Relaxed crystal structures

Mn2Au2SnSb (P-4m2), relaxed in r2SCAN:
{"group": "P-4m2", "cell": {"a": 4.51, "c": 6.389}, "sites": [["Sn", "1a", 0, 0, 0], ["Sb", "1c", 0.5, 0.5, 0.5], ["Mn", "1b", 0.5, 0.5, 0], ["Mn", "1d", 0, 0, 0.5], ["Au", "2g", 0, 0.5, 0.2469]]}

Li5Mn4Ni3Sn4 (P-43m), relaxed in r2SCAN:
{"group": "P-43m", "cell": {"a": 6.184}, "sites": [["Li", "1a", 0, 0, 0], ["Ni", "3c", 0, 0.5, 0.5], ["Li", "1b", 0.5, 0.5, 0.5], ["Li", "3d", 0.5, 0, 0], ["Mn", "4e", 0.2589, 0.2589, 0.2589], ["Sn", "4e", 0.747, 0.747, 0.747]]}

Mn4Co8Sn3Sb (Pm-3m), relaxed in r2SCAN:
{"group": "Pm-3m", "cell": {"a": 5.951}, "sites": [["Sb", "1a", 0, 0, 0], ["Sn", "3c", 0, 0.5, 0.5], ["Mn", "1b", 0.5, 0.5, 0.5], ["Mn", "3d", 0.5, 0, 0], ["Co", "8g", 0.2481, 0.2481, 0.2481]]}

Mn3Co6Sn2Sb (Immm), relaxed in r2SCAN:
{"group": "Immm", "cell": {"a": 4.209, "b": 12.627, "c": 5.955}, "sites": [["Sb", "2a", 0, 0, 0], ["Sn", "4g", 0, 0.3338, 0], ["Mn", "2c", 0.5, 0.5, 0], ["Mn", "4h", 0, 0.3309, 0.5], ["Co", "4j", 0.5, 0, 0.2453], ["Co", "8l", 0, 0.1653, 0.2476]]}

Mn3Co6Sn2As (Immm), relaxed in r2SCAN:
{"group": "Immm", "cell": {"a": 4.152, "b": 12.421, "c": 5.895}, "sites": [["As", "2a", 0, 0, 0], ["Sn", "4g", 0, 0.3354, 0], ["Mn", "2c", 0.5, 0.5, 0], ["Mn", "4h", 0, 0.329, 0.5], ["Co", "4j", 0.5, 0, 0.2301], ["Co", "8l", 0, 0.16, 0.2391]]}

Mn3Co6Sn2Te (Immm), relaxed in r2SCAN:
{"group": "Immm", "cell": {"a": 4.219, "b": 12.648, "c": 5.975}, "sites": [["Te", "2a", 0, 0, 0], ["Sn", "4g", 0, 0.3343, 0], ["Mn", "2c", 0.5, 0.5, 0], ["Mn", "4h", 0, 0.3278, 0.5], ["Co", "4j", 0.5, 0, 0.2415], ["Co", "8l", 0, 0.1641, 0.2457]]}

Mn3Co6Sn2As (I4/mmm), relaxed in r2SCAN:
{"group": "I4/mmm", "cell": {"a": 4.142, "c": 17.734}, "sites": [["As", "2a", 0, 0, 0], ["Sn", "4e", 0, 0, 0.3353], ["Mn", "2b", 0, 0, 0.5], ["Mn", "4e", 0, 0, 0.1648], ["Co", "4d", 0, 0.5, 0.25], ["Co", "8g", 0, 0.5, 0.0764]]}

Mn3Co6Sn2As (P-3m1), relaxed in r2SCAN:
{"group": "P-3m1", "cell": {"a": 4.156, "c": 10.175}, "sites": [["As", "1a", 0, 0, 0], ["Sn", "2d", "1/3", "2/3", 0.33], ["Mn", "1b", 0, 0, 0.5], ["Mn", "2d", "1/3", "2/3", 0.835], ["Co", "2d", "1/3", "2/3", 0.0744], ["Co", "2c", 0, 0, 0.2363], ["Co", "2d", "1/3", "2/3", 0.5839]]}

Mn3Co6Sn2As (Cmmm), relaxed in r2SCAN:
{"group": "Cmmm", "cell": {"a": 17.605, "b": 5.863, "c": 5.891}, "sites": [["As", "4g", 0.3318, 0, 0], ["Sn", "4h", 0.1674, 0, 0.5], ["Sn", "2c", 0.5, 0, 0.5], ["Sn", "2a", 0, 0, 0], ["Mn", "4g", 0.1661, 0, 0], ["Mn", "2b", 0.5, 0, 0], ["Mn", "4h", 0.3306, 0, 0.5], ["Mn", "2d", 0, 0, 0.5], ["Co", "8m", 0.25, 0.25, 0.2322], ["Co", "16r", 0.0876, 0.2603, 0.2407]]}

Mn3Co6Sn2As (Cmcm), relaxed in r2SCAN:
{"group": "Cmcm", "cell": {"a": 5.823, "b": 8.563, "c": 12.405}, "sites": [["As", "4c", 0, 0.348, 0.25], ["Mn", "4c", 0, 0.8816, 0.25], ["Co", "8g", 0.2408, 0.1248, 0.25], ["Sn", "8f", 0, 0.644, 0.083], ["Mn", "8f", 0, 0.1218, 0.0805], ["Co", "16h", 0.2419, 0.3854, 0.0915]]}
